Relaxed point defects in SnHfO3 (R-3)

Each is one defect in a periodic cell, named by the atoms that it adds and removes. Nearby atoms may have rearranged, and its site needn't be the most stable one. Unless it was free, the lattice is the bulk crystal's, which may come from another functional.

One O vacancy (Hf12O35Sn12, charge +2), loosely relaxed in r2SCAN+rVV10:
59
Lattice="-2.6881 -7.7599 6.7955 -8.0643 1.552 6.7955 -8.0643 -1.552 -6.7955" pbc="T T T"
Sn -8.714 -1.511 -4.365
Sn -8.084 -4.519 -2.27
O -12.431 -3.173 -1.223
O -9.875 -4.719 -1.072
O -7.135 -3.022 -1.1
O -9.798 -1.649 -1.094
O -4.478 -1.574 -1.085
Hf -13.322 -1.751 -0.272
Hf -10.753 -6.27 0.028
Hf -10.653 -3.175 0.036
Hf -5.382 -3.1 -0.002
Hf -2.727 -1.56 -0.037
Hf -8.039 -1.535 0.027
O -8.929 -6.345 1.022
O -6.215 -4.692 1.043
O -11.715 -1.611 0.969
O -11.546 -4.686 1.097
O -8.952 -3.068 1.113
O -3.627 -3.058 1.087
O -14.282 -2.975 1.073
O -6.288 -1.601 1.103
O -8.906 0.005 1.084
O -11.759 -7.678 1.154
O -1.026 -1.595 1.19
O -3.45 0.004 1.168
Sn -10.786 0.003 2.129
Sn -8.024 -4.74 2.189
Sn -13.408 -4.646 2.2
Sn -5.362 -0.004 2.225
Sn -5.443 -3.257 4.548
Sn -13.371 -7.768 4.642
Sn -8.091 -7.744 4.573
Sn -10.688 -3.063 4.596
O -15.127 -4.648 5.524
O -15.326 -7.776 5.649
O -9.926 -7.756 5.692
O -4.578 -7.754 5.709
O -12.479 -6.167 5.687
O -7.173 -6.131 5.705
O -4.42 -4.76 5.692
O -9.823 -4.674 5.742
O -12.57 -3.076 5.685
O -9.767 -1.46 5.739
O -17.906 -6.289 5.796
O -7.228 -3.033 5.762
O -7.156 0.073 5.852
Hf -16.015 -6.04 6.516
Hf -10.703 -6.208 6.814
Hf -5.434 -6.2 6.772
Hf -13.338 -4.621 6.766
Hf -8.067 -4.602 6.827
Hf -8.059 -1.496 6.916
O -14.41 -6.167 7.752
O -8.963 -6.155 7.902
O -11.672 -4.716 7.898
O -6.291 -4.683 7.883
O -8.874 -3.069 7.96
Sn -10.762 -3.082 9.026
Sn -10.817 -6.233 11.392

One Hf vacancy (Hf11O36Sn12, charge -4), loosely relaxed in r2SCAN+rVV10:
59
Lattice="-2.6881 -7.7599 6.7955 -8.0643 1.552 6.7955 -8.0643 -1.552 -6.7955" pbc="T T T"
Sn -8.047 -1.552 -4.624
Sn -8.043 -4.716 -2.258
O -7.114 -3.238 -1.275
O -10.024 -1.533 -1.287
O -9.901 -4.634 -1.126
O -12.487 -3.103 -1.051
O -4.484 -1.597 -1.094
Hf -10.737 -6.114 -0.007
Hf -5.672 -2.964 -0.008
Hf -10.45 -2.935 -0.01
Hf -13.356 -1.596 -0.027
Hf -2.776 -1.602 -0.001
O -11.594 -4.618 1.048
O -11.66 -7.67 1.094
O -9.008 -6.293 1.107
O -6.205 -4.655 1.105
O -3.641 -3.089 1.053
O -14.373 -3.03 1.104
O -11.651 -1.608 1.092
O -0.95 -1.6 1.082
O -14.256 -0.033 1.087
O -3.474 0.002 1.121
O -8.997 -3.255 1.231
O -6.128 -1.54 1.245
O -9.037 0.092 1.249
Sn -8.03 -4.696 2.246
Sn -13.385 -4.639 2.158
Sn -10.776 0.02 2.249
Sn -5.361 0.013 2.256
Sn -13.474 -7.703 4.54
Sn -8.043 -7.733 4.535
Sn -5.359 -3.086 4.64
Sn -10.809 -3.134 4.65
O -9.782 -7.596 5.524
O -15.338 -7.755 5.687
O -4.551 -7.766 5.719
O -17.896 -6.143 5.722
O -12.508 -6.148 5.697
O -7.104 -6.131 5.71
O -15.177 -4.759 5.69
O -4.434 -4.732 5.69
O -12.613 -3.053 5.729
O -7.243 -3.101 5.719
O -9.814 -1.492 5.704
O -7.122 -0.067 5.712
O -9.871 -4.693 5.75
Hf -10.775 -6.521 6.804
Hf -16.107 -6.203 6.817
Hf -5.371 -6.205 6.823
Hf -8.143 -4.695 6.775
Hf -13.372 -4.613 6.786
Hf -8.07 -1.548 6.817
O -8.997 -6.17 7.906
O -14.376 -6.112 7.901
O -11.646 -4.736 7.858
O -6.307 -4.684 7.869
O -8.893 -3.103 7.899
Sn -10.814 -3.132 8.932
Sn -10.754 -6.196 11.439

One Hf vacancy (Hf11O36Sn12, charge -3, atomic moments summing to 0.8 μB), loosely relaxed in r2SCAN+rVV10:
59
Lattice="-2.6881 -7.7599 6.7955 -8.0643 1.552 6.7955 -8.0643 -1.552 -6.7955" pbc="T T T"
Sn -8.045 -1.547 -4.621
Sn -8.044 -4.721 -2.239
O -7.124 -3.239 -1.261
O -10.014 -1.524 -1.278
O -9.898 -4.634 -1.123
O -4.487 -1.594 -1.089
O -12.475 -3.103 -1.044
Hf -10.744 -6.116 -0.004
Hf -5.679 -2.956 0.007
Hf -10.444 -2.931 -0.004
Hf -13.355 -1.601 -0.023
Hf -2.771 -1.602 0.012
O -11.658 -7.676 1.094
O -9.009 -6.3 1.106
O -6.209 -4.66 1.11
O -11.588 -4.615 1.061
O -3.643 -3.097 1.05
O -14.367 -3.04 1.103
O -11.644 -1.593 1.1
O -0.944 -1.597 1.084
O -14.253 -0.034 1.091
O -3.47 0.006 1.126
O -8.992 -3.267 1.244
O -6.122 -1.528 1.257
O -9.041 0.097 1.255
Sn -13.392 -4.649 2.149
Sn -8.034 -4.726 2.232
Sn -10.793 0.043 2.217
Sn -5.355 0.035 2.241
Sn -13.479 -7.705 4.556
Sn -8.024 -7.735 4.565
Sn -5.351 -3.082 4.641
Sn -10.814 -3.128 4.665
O -9.78 -7.598 5.505
O -15.335 -7.759 5.684
O -4.555 -7.771 5.713
O -12.515 -6.154 5.691
O -17.904 -6.147 5.718
O -7.103 -6.138 5.705
O -15.184 -4.759 5.689
O -9.877 -4.696 5.742
O -4.437 -4.726 5.693
O -7.245 -3.1 5.709
O -12.624 -3.047 5.728
O -9.818 -1.493 5.706
O -7.119 -0.06 5.714
Hf -10.775 -6.52 6.796
Hf -16.12 -6.211 6.806
Hf -5.365 -6.205 6.819
Hf -8.139 -4.689 6.767
Hf -13.375 -4.614 6.78
Hf -8.068 -1.546 6.811
O -11.644 -4.739 7.847
O -8.998 -6.169 7.892
O -14.382 -6.111 7.893
O -6.308 -4.685 7.864
O -8.891 -3.103 7.896
Sn -10.806 -3.137 8.917
Sn -10.755 -6.2 11.439

One interstitial O atom (Hf12O37Sn12, charge -2), loosely relaxed in r2SCAN+rVV10:
61
Lattice="-2.6881 -7.7599 6.7955 -8.0643 1.552 6.7955 -8.0643 -1.552 -6.7955" pbc="T T T"
Sn -8.079 -1.624 -4.599
Sn -8.213 -4.627 -2.187
O -4.514 -1.538 -1.195
O -7.195 -3.093 -1.112
O -9.868 -1.672 -1.06
O -9.985 -4.653 -1.046
O -12.537 -3.078 -0.994
Hf -2.712 -1.48 -0.167
Hf -5.381 -3.084 -0.11
Hf -8.113 -1.612 0.007
Hf -13.48 -1.546 0.02
Hf -10.781 -6.195 0.121
Hf -10.814 -3.151 0.167
O -3.64 -2.982 0.938
O -6.175 -4.662 1.007
O -11.675 -7.759 1.142
O -8.948 -6.259 1.099
O -8.978 -3.084 1.149
O -6.314 -1.632 1.055
O -1.026 -1.623 1.089
O -11.691 -1.547 1.121
O -14.279 0.037 1.105
O -8.918 -0.049 1.079
O -3.561 -0.008 1.068
O -11.448 -4.686 1.229
O -14.435 -2.881 1.157
Sn -7.983 -4.683 2.19
Sn -5.4 -0.025 2.156
Sn -10.761 0.065 2.185
Sn -14.208 -4.626 2.379
Sn -13.477 -7.872 4.586
Sn -8.148 -7.584 4.579
Sn -5.367 -3.104 4.666
Sn -10.562 -3.116 4.768
O -9.669 -5.175 5.446
O -9.679 -1.084 5.429
O -12.564 -6.229 5.626
O -15.263 -4.705 5.639
O -12.627 -3.1 5.612
O -9.965 -7.891 5.667
O -15.327 -7.759 5.672
O -4.557 -7.628 5.673
O -17.923 -6.145 5.719
O -7.131 -6.108 5.749
O -7.194 -3.097 5.744
O -7.152 -0.05 5.742
O -4.468 -4.654 5.809
Hf -10.774 -6.289 6.692
Hf -13.458 -4.664 6.67
Hf -16.158 -6.202 6.757
Hf -8.152 -4.613 6.84
O -9.737 -3.118 6.774
Hf -8.156 -1.587 6.829
Hf -5.413 -6.168 6.866
O -11.721 -4.784 7.746
O -14.378 -6.127 7.826
O -9.068 -6.157 7.899
O -6.372 -4.825 7.973
O -8.132 -3.094 8.406
Sn -10.691 -3.101 8.695
Sn -10.776 -6.228 11.413

One interstitial Hf atom (Hf13O36Sn12, charge +4), loosely relaxed in r2SCAN+rVV10:
61
Lattice="-2.6881 -7.7599 6.7955 -8.0643 1.552 6.7955 -8.0643 -1.552 -6.7955" pbc="T T T"
Sn -8.093 -1.629 -4.473
Sn -8.051 -4.721 -2.178
O -9.918 -4.727 -1.092
O -12.569 -3.04 -1.082
O -9.816 -1.583 -1.09
O -4.479 -1.593 -1.034
O -9.822 -7.706 -0.918
O -7.257 -3.125 -0.946
Hf -10.761 -3.126 -0.297
Hf -5.464 -3.072 0.012
Hf -2.678 -1.457 0
Hf -8.109 -1.555 0.116
Hf -10.711 -6.222 0.182
Hf -13.427 -1.563 0.152
O -3.486 -3.289 0.821
O -6.119 -4.686 1.149
O -0.957 -1.651 1.126
O -11.673 -7.68 1.248
O -8.923 -6.239 1.21
O -14.419 -3.094 1.16
O -6.336 -1.645 1.164
O -3.519 -0.016 1.157
O -8.904 0.057 1.153
O -11.452 -4.52 1.279
O -9.173 -3.005 1.26
O -11.622 -1.796 1.268
O -14.232 -0.037 1.252
Sn -7.859 -4.777 2.319
Sn -13.604 -4.705 2.293
Sn -5.41 0.054 2.251
Sn -10.696 0.169 2.3
Sn -10.726 -3.11 2.744
Sn -8.056 -7.774 4.624
Sn -13.508 -7.721 4.608
Sn -5.381 -3.165 4.634
O -9.784 -4.799 5.57
O -12.731 -3.084 5.6
O -9.777 -1.384 5.598
O -12.527 -6.177 5.728
O -7.065 -6.163 5.729
O -15.239 -4.776 5.741
O -7.203 -3.092 5.731
O -9.93 -7.84 5.757
O -4.514 -7.694 5.775
O -7.083 0.011 5.792
O -15.224 -7.797 5.913
O -4.424 -4.617 5.924
Hf -10.759 -3.085 6.018
Hf -10.729 -6.28 6.746
Hf -13.499 -4.681 6.732
Hf -8.019 -4.71 6.727
Hf -8.024 -1.487 6.762
Hf -16.136 -6.252 6.942
Hf -5.337 -6.179 6.926
O -11.534 -4.471 7.593
O -9.182 -3.103 7.588
O -9.01 -6.123 7.869
O -14.318 -6.069 7.998
O -6.398 -4.712 7.976
Sn -10.737 -3.115 9.126
Sn -10.712 -6.141 11.477

One interstitial Hf atom (Hf13O36Sn12, charge +3, atomic moments summing to 0.6 μB), loosely relaxed in r2SCAN+rVV10:
61
Lattice="-2.6881 -7.7599 6.7955 -8.0643 1.552 6.7955 -8.0643 -1.552 -6.7955" pbc="T T T"
Sn -8.094 -1.669 -4.494
Sn -8.037 -4.708 -2.12
O -9.893 -4.726 -1.103
O -4.458 -1.599 -1.063
O -12.504 -3.086 -0.988
O -7.162 -3.059 -1.037
O -9.83 -1.545 -1.049
Hf -10.658 -3.142 -0.136
Hf -5.444 -3.06 0.034
Hf -2.672 -1.425 -0.042
Hf -8.068 -1.536 0.056
Hf -10.667 -6.239 0.185
Hf -13.415 -1.613 0.151
O -3.451 -3.268 0.808
O -8.974 -3.01 1.117
O -0.949 -1.652 1.067
O -6.289 -1.573 1.125
O -3.503 -0.004 1.14
O -8.855 0.064 1.133
O -11.642 -7.718 1.228
O -8.892 -6.272 1.234
O -6.151 -4.629 1.178
O -14.526 -3.063 1.173
O -11.197 -4.596 1.271
O -14.234 -0.074 1.262
O -11.681 -1.882 1.36
Sn -5.397 0.1 2.216
Sn -8.018 -4.599 2.299
Sn -10.626 0.033 2.329
Sn -14.237 -4.686 2.537
Sn -11.563 -3.43 2.934
Sn -8.032 -7.78 4.574
Sn -5.276 -3.136 4.645
Sn -13.5 -7.715 4.65
O -9.795 -4.782 5.533
O -9.795 -1.372 5.546
O -9.913 -7.774 5.685
O -7.028 -6.176 5.684
O -12.542 -6.125 5.745
O -12.759 -3.095 5.65
O -7.16 -3.077 5.674
O -7.042 0.014 5.732
O -4.495 -7.668 5.752
O -15.223 -4.758 5.818
O -17.813 -6.174 5.868
O -4.381 -4.637 5.904
O -15.191 -7.829 5.963
Hf -10.77 -3.073 5.988
Hf -7.998 -4.712 6.62
Hf -10.73 -6.261 6.721
Hf -8.026 -1.47 6.659
Hf -5.313 -6.145 6.936
Hf -13.51 -4.668 6.863
Hf -16.106 -6.275 7.007
O -9.147 -3.093 7.521
O -11.507 -4.447 7.61
O -8.993 -6.091 7.817
O -6.429 -4.711 7.931
O -14.274 -6.138 8.043
Sn -10.653 -3.083 9.094
Sn -10.679 -6.1 11.468

One interstitial Sn atom (Hf12O36Sn13, charge +4), loosely relaxed in r2SCAN+rVV10:
61
Lattice="-2.6881 -7.7599 6.7955 -8.0643 1.552 6.7955 -8.0643 -1.552 -6.7955" pbc="T T T"
Sn -8.093 -1.61 -4.534
Sn -8.08 -4.717 -2.266
O -9.942 -4.728 -1.173
O -9.837 -1.59 -1.185
O -12.599 -3.046 -1.146
O -4.49 -1.585 -1.085
O -9.849 -7.709 -0.996
O -7.259 -3.123 -1.043
Hf -10.784 -3.128 -0.371
Hf -5.484 -3.064 -0.058
Hf -8.128 -1.559 0.016
Hf -2.705 -1.452 -0.029
Hf -10.734 -6.219 0.105
Hf -13.442 -1.563 0.085
O -3.523 -3.277 0.812
O -8.941 -6.242 1.122
O -6.149 -4.689 1.052
O -14.429 -3.086 1.116
O -6.365 -1.644 1.086
O -0.972 -1.635 1.081
O -8.928 0.047 1.059
O -3.548 -0.007 1.109
O -11.691 -7.673 1.184
O -11.461 -4.517 1.202
O -9.183 -3.001 1.159
O -11.634 -1.784 1.185
O -14.241 -0.028 1.18
Sn -7.878 -4.78 2.225
Sn -13.607 -4.703 2.236
Sn -5.452 0.046 2.189
Sn -10.712 0.165 2.221
Sn -10.721 -3.104 2.678
Sn -13.534 -7.725 4.523
Sn -8.05 -7.769 4.557
Sn -5.423 -3.166 4.579
O -9.806 -4.776 5.502
O -12.731 -3.079 5.515
O -12.544 -6.179 5.644
O -15.254 -4.774 5.646
O -9.799 -1.388 5.551
O -9.944 -7.829 5.668
O -4.54 -7.703 5.729
O -7.089 -6.151 5.674
O -7.232 -3.089 5.696
O -7.116 0.001 5.745
O -15.252 -7.802 5.825
O -4.455 -4.619 5.86
Sn -10.778 -3.08 6.01
Hf -13.52 -4.69 6.649
Hf -10.755 -6.285 6.666
Hf -8.036 -4.708 6.689
Hf -8.039 -1.486 6.734
Hf -16.157 -6.251 6.851
Hf -5.359 -6.176 6.871
O -11.572 -4.494 7.566
O -9.192 -3.107 7.591
O -9.037 -6.139 7.798
O -14.337 -6.077 7.906
O -6.416 -4.712 7.928
Sn -10.783 -3.139 9.095
Sn -10.743 -6.159 11.42

One interstitial Sn atom (Hf12O36Sn13, charge +3, atomic moments summing to 0.8 μB), loosely relaxed in r2SCAN+rVV10:
61
Lattice="-2.6881 -7.7599 6.7955 -8.0643 1.552 6.7955 -8.0643 -1.552 -6.7955" pbc="T T T"
Sn -8.055 -1.599 -4.529
Sn -8.001 -4.714 -2.264
O -9.922 -4.747 -1.231
O -12.593 -3.055 -1.207
O -9.827 -1.581 -1.215
O -7.279 -3.12 -1.007
O -4.499 -1.56 -1.043
Hf -10.771 -3.145 -0.46
Hf -5.473 -3.067 -0.016
Hf -13.445 -1.577 0.034
Hf -8.118 -1.547 0.022
Hf -2.708 -1.462 0.02
Hf -10.728 -6.233 0.056
O -3.556 -3.224 0.83
O -8.948 -6.245 1.1
O -6.155 -4.693 1.111
O -11.465 -4.516 1.131
O -14.395 -3.078 1.106
O -9.186 -3.031 1.115
O -11.617 -1.79 1.122
O -6.391 -1.637 1.128
O -0.958 -1.628 1.138
O -8.958 0.026 1.077
O -11.66 -7.652 1.201
O -14.22 -0.047 1.163
O -3.54 0.006 1.178
Sn -7.909 -4.791 2.232
Sn -13.593 -4.672 2.239
Sn -5.455 0.031 2.238
Sn -10.736 0.155 2.228
Sn -10.735 -3.11 2.565
Sn -13.512 -7.693 4.52
Sn -8.051 -7.727 4.615
Sn -5.457 -3.213 4.572
O -9.716 -4.927 5.517
O -12.914 -3.062 5.523
Sn -10.778 -3.072 5.604
O -9.733 -1.237 5.569
O -9.935 -7.834 5.704
O -12.539 -6.173 5.664
O -7.073 -6.154 5.743
O -15.256 -4.796 5.653
O -7.24 -3.096 5.716
O -7.112 -0.002 5.743
O -15.238 -7.8 5.806
O -4.543 -7.678 5.785
O -17.918 -6.186 5.787
O -4.471 -4.629 5.871
Hf -10.748 -6.261 6.716
Hf -13.509 -4.67 6.68
Hf -8.063 -4.697 6.746
Hf -16.147 -6.256 6.837
Hf -8.063 -1.492 6.766
Hf -5.366 -6.181 6.935
O -11.601 -4.536 7.567
O -9.144 -3.095 7.602
O -14.361 -6.088 7.923
O -9.044 -6.138 7.881
O -6.402 -4.692 7.978
Sn -10.789 -3.131 8.982
Sn -10.798 -6.189 11.431

One interstitial Sn atom (Hf12O36Sn13, charge +1, atomic moments summing to 0.6 μB), loosely relaxed in r2SCAN+rVV10:
61
Lattice="-2.6881 -7.7599 6.7955 -8.0643 1.552 6.7955 -8.0643 -1.552 -6.7955" pbc="T T T"
Sn -8.109 -1.641 -4.615
Sn -8.041 -4.67 -2.147
O -12.438 -3.158 -1.26
O -4.472 -1.622 -1.051
O -9.884 -4.736 -1.042
O -7.15 -3.063 -1.009
O -9.851 -1.623 -0.999
Hf -13.417 -1.664 -0.337
Hf -10.721 -6.29 0.024
Hf -10.752 -3.184 0.025
Hf -2.688 -1.583 -0.012
Hf -5.394 -3.104 0.094
Hf -8.093 -1.575 0.086
O -14.354 -3.075 0.931
O -11.678 -7.788 1.105
O -8.975 -6.361 1.144
O -11.596 -4.754 1.084
O -6.198 -4.686 1.13
O -9.015 -3.097 1.14
O -3.588 -3.071 1.112
O -11.892 -1.861 1.067
O -14.096 -0.194 1.15
O -3.506 -0.034 1.094
O -6.309 -1.6 1.155
O -8.851 0.032 1.158
Sn -13.472 -4.681 2.123
Sn -8.056 -4.724 2.226
Sn -5.353 0.029 2.204
Sn -10.427 0.537 2.496
Sn -12.904 -1.241 2.825
Sn -5.34 -3.255 4.507
Sn -13.355 -7.779 4.596
Sn -8.108 -7.789 4.648
Sn -10.776 -3.128 4.597
O -7.223 -3.138 5.608
O -7.177 -0.081 5.571
O -15.231 -7.77 5.663
O -9.949 -7.805 5.718
O -4.536 -7.799 5.684
O -12.5 -6.161 5.71
O -7.121 -6.202 5.67
O -15.197 -4.76 5.745
O -4.389 -4.804 5.672
O -9.831 -4.728 5.655
O -12.607 -3.079 5.731
O -9.855 -1.523 5.651
O -17.832 -6.28 5.817
Hf -8.042 -4.674 6.723
Hf -8.068 -1.595 6.711
Hf -5.36 -6.256 6.786
Hf -10.729 -6.218 6.785
Hf -13.414 -4.643 6.773
Hf -16.055 -6.265 6.86
O -8.958 -6.157 7.844
O -6.295 -4.733 7.82
O -8.877 -3.129 7.82
O -8.965 -0.098 7.833
O -11.659 -4.731 7.891
O -14.313 -6.11 7.955
Sn -10.688 -3.129 8.987
Sn -10.756 -6.152 11.361

O in place of one Hf atom (Hf11O37Sn12, charge +2), loosely relaxed in r2SCAN+rVV10:
60
Lattice="-2.6881 -7.7599 6.7955 -8.0643 1.552 6.7955 -8.0643 -1.552 -6.7955" pbc="T T T"
Sn -8.033 -1.65 -4.628
Sn -8.164 -4.682 -2.096
O -7.231 -3.215 -1.155
O -4.522 -1.515 -1.191
O -12.279 -3.07 -0.886
O -9.853 -4.589 -0.844
O -9.927 -1.441 -0.85
Hf -5.675 -2.956 -0.024
Hf -2.746 -1.601 -0.038
Hf -10.745 -6.189 0.121
Hf -13.329 -1.633 0.057
O -8.883 -1.142 0.174
Hf -10.45 -3.091 0.474
O -3.646 -3.117 0.952
O -0.952 -1.619 1.03
O -9.175 0.061 0.963
O -6.195 -4.713 1.12
O -14.38 -3.071 1.093
O -14.206 -0.038 1.134
O -3.496 -0.008 1.082
O -11.646 -7.741 1.16
O -8.979 -6.44 1.17
O -11.598 -4.657 1.232
O -6.142 -1.533 1.215
O -11.644 -1.581 1.311
O -9.025 -3.549 1.779
Sn -5.374 0.064 2.094
Sn -7.878 -5.101 2.247
Sn -13.525 -4.674 2.194
Sn -10.986 0.159 2.266
Sn -13.524 -7.738 4.531
Sn -7.835 -7.595 4.558
Sn -10.84 -3.031 4.566
Sn -5.172 -3.011 4.733
O -9.731 -7.493 5.09
O -12.539 -6.158 5.516
O -7.006 -6.084 5.636
O -15.236 -4.75 5.649
O -9.818 -4.681 5.593
O -9.794 -1.448 5.614
O -15.264 -7.813 5.706
O -4.539 -7.757 5.685
O -17.924 -6.134 5.724
O -7.147 -3.088 5.673
O -12.679 -3.023 5.681
O -7.041 -0.03 5.719
O -4.395 -4.684 5.791
Hf -10.667 -6.369 6.421
Hf -16.132 -6.266 6.727
Hf -13.378 -4.623 6.672
Hf -8.065 -4.633 6.714
Hf -8.054 -1.519 6.716
Hf -5.319 -6.215 6.842
O -9.003 -6.24 7.658
O -11.607 -4.825 7.692
O -14.382 -6.093 7.83
O -8.907 -3.106 7.797
O -6.345 -4.741 7.895
Sn -10.802 -3.17 8.756
Sn -10.731 -6.196 11.449

O in place of one Hf atom (Hf11O37Sn12, charge -2), loosely relaxed in r2SCAN+rVV10:
60
Lattice="-2.6881 -7.7599 6.7955 -8.0643 1.552 6.7955 -8.0643 -1.552 -6.7955" pbc="T T T"
Sn -8.008 -1.541 -4.671
Sn -8.031 -4.665 -2.207
O -9.807 -1.575 -1.378
O -7.12 -3.238 -1.137
O -4.493 -1.604 -1.054
O -9.816 -4.567 -0.994
O -12.334 -3.057 -1.025
Hf -10.736 -6.097 0.004
Hf -13.346 -1.633 -0.048
Hf -2.727 -1.576 0.048
O -9.311 -1.085 -0.046
Hf -5.648 -2.972 0.095
Hf -10.351 -2.942 0.228
O -3.616 -3.115 1.032
O -11.668 -7.669 1.072
O -8.999 -6.373 1.11
O -6.136 -4.74 1.142
O -11.575 -4.591 1.09
O -14.358 -3.062 1.068
O -0.902 -1.6 1.061
O -14.22 -0.037 1.051
O -3.46 0.032 1.11
O -11.674 -1.577 1.179
O -6.168 -1.474 1.238
O -9.027 -3.458 1.567
O -9.131 0.286 1.939
Sn -13.454 -4.703 2.103
Sn -5.366 0.103 2.204
Sn -7.944 -4.985 2.298
Sn -11.081 0.085 2.323
Sn -13.524 -7.664 4.46
Sn -8.014 -7.799 4.643
Sn -5.277 -3.021 4.635
Sn -10.848 -2.895 4.566
O -9.803 -7.524 5.435
O -9.769 -4.437 5.361
O -7.11 -6.194 5.629
O -15.269 -7.785 5.673
O -4.575 -7.766 5.672
O -17.886 -6.101 5.694
O -15.133 -4.782 5.655
O -4.41 -4.692 5.686
O -12.614 -3.053 5.715
O -7.189 -3.105 5.665
O -9.792 -1.4 5.656
O -7.078 -0.082 5.679
O -12.547 -6.34 5.764
Hf -8.262 -4.729 6.588
Hf -16.124 -6.222 6.732
Hf -13.321 -4.647 6.723
Hf -8.045 -1.583 6.748
Hf -5.372 -6.176 6.783
Hf -10.956 -6.909 6.986
O -9.101 -6.226 7.75
O -11.54 -4.882 7.665
O -6.388 -4.704 7.776
O -8.918 -3.149 7.786
O -14.402 -6.099 7.914
Sn -10.784 -3.252 8.826
Sn -10.755 -6.2 11.403

O in place of one Hf atom (Hf11O37Sn12, charge -4), loosely relaxed in r2SCAN+rVV10:
60
Lattice="-2.6881 -7.7599 6.7955 -8.0643 1.552 6.7955 -8.0643 -1.552 -6.7955" pbc="T T T"
Sn -7.906 -1.675 -4.673
Sn -8.191 -4.615 -2.078
O -9.864 -1.501 -1.761
O -4.535 -1.651 -0.993
O -7.478 -3.047 -0.856
O -9.871 -4.421 -0.787
Hf -13.112 -1.823 -0.214
Hf -9.505 -2.357 0.02
Hf -5.712 -2.991 0.119
Hf -2.807 -1.676 0.103
Hf -10.777 -5.978 0.172
O -11.372 -2.023 0.662
O -9.016 -0.334 0.706
O -14.323 -3.12 0.911
O -14.154 -0.214 0.943
O -11.576 -7.873 1.01
O -8.999 -6.447 1.119
O -6.167 -4.754 1.101
O -3.648 -3.213 1.076
O -3.492 -0.031 1.162
O -6.066 -1.602 1.422
O -11.828 -5.06 1.477
O -8.82 -3.302 1.646
Sn -5.448 0.139 2.236
Sn -13.682 -4.729 2.25
Sn -10.322 0.231 2.296
Sn -7.922 -4.936 2.364
Sn -13.545 -7.689 4.286
Sn -5.475 -3.359 4.438
Sn -7.842 -7.803 4.453
Sn -10.897 -3.053 4.549
O -9.709 -7.541 5.194
O -4.822 -1.608 5.19
O -12.555 -6.148 5.473
O -9.915 -4.716 5.543
O -15.26 -7.824 5.605
O -17.896 -6.164 5.629
O -7.343 -3.169 5.551
O -12.786 -2.984 5.636
O -7.197 -0.05 5.598
O -4.649 -7.822 5.722
O -7.023 -6.18 5.654
O -15.278 -4.754 5.679
O -9.868 -1.484 5.67
O -4.392 -4.748 5.78
Hf -10.781 -6.566 6.464
Hf -8.188 -4.753 6.6
Hf -13.413 -4.645 6.632
Hf -8.044 -1.596 6.693
Hf -16.083 -6.334 6.801
Hf -5.357 -6.208 6.91
O -9.094 -6.262 7.649
O -11.639 -4.843 7.602
O -14.295 -6.145 7.813
O -6.46 -4.768 7.842
O -8.897 -3.165 7.772
O -8.99 -0.133 7.842
Sn -10.792 -3.354 8.825
O -11.32 -6.438 9.898
Sn -10.852 -6.192 11.754

O in place of one Hf atom (Hf11O37Sn12, charge -6), loosely relaxed in r2SCAN+rVV10:
60
Lattice="-2.6881 -7.7599 6.7955 -8.0643 1.552 6.7955 -8.0643 -1.552 -6.7955" pbc="T T T"
Sn -7.956 -1.644 -4.658
Sn -8.238 -4.846 -2.085
O -9.702 -1.187 -1.622
O -9.877 -7.585 -1.018
O -7.492 -3.359 -0.937
O -4.635 -1.544 -0.911
O -9.9 -4.38 -0.774
Hf -13.199 -1.765 -0.256
Hf -9.139 -2.266 -0.005
O -7.321 -1.225 0.021
Hf -2.82 -1.602 0.061
Hf -10.784 -5.904 0.197
Hf -5.863 -2.78 0.234
O -11.432 -1.803 0.679
O -14.34 -3.081 0.909
O -9.286 -0.283 0.987
O -14.132 -0.168 1.03
O -11.623 -7.805 1.115
O -3.632 -3.118 1.058
O -0.973 -1.662 1.074
O -9.008 -6.346 1.191
O -6.245 -4.648 1.185
O -3.468 0.017 1.203
O -11.873 -4.99 1.503
O -8.822 -3.235 1.699
O -5.753 -1.792 1.99
Sn -10.988 -0.222 2.063
Sn -13.728 -4.688 2.258
Sn -7.945 -4.885 2.437
Sn -5.308 0.139 2.351
Sn -7.779 -7.666 4.411
Sn -13.516 -7.449 4.438
Sn -5.53 -3.31 4.42
Sn -10.998 -3.067 4.657
O -9.716 -7.27 4.797
O -4.829 -1.551 5.162
O -15.334 -7.747 5.609
O -7.394 -3.145 5.59
O -4.662 -7.747 5.731
O -12.471 -6.13 5.736
O -7.058 -6.097 5.701
O -15.193 -4.8 5.739
O -9.997 -4.595 5.687
O -9.89 -1.434 5.659
O -7.207 0.023 5.678
O -4.406 -4.684 5.83
O -12.797 -2.972 5.788
Hf -10.68 -7.053 6.479
Hf -8.296 -4.72 6.665
Hf -8.081 -1.538 6.688
Hf -16.162 -6.253 6.823
Hf -5.352 -6.148 6.909
Hf -13.333 -4.601 6.879
O -9.125 -6.379 7.623
O -8.889 -3.109 7.847
O -14.401 -6.156 7.895
O -6.502 -4.744 7.895
O -11.723 -4.665 8.019
Sn -10.797 -3.097 8.964
Sn -10.831 -6.082 11.497
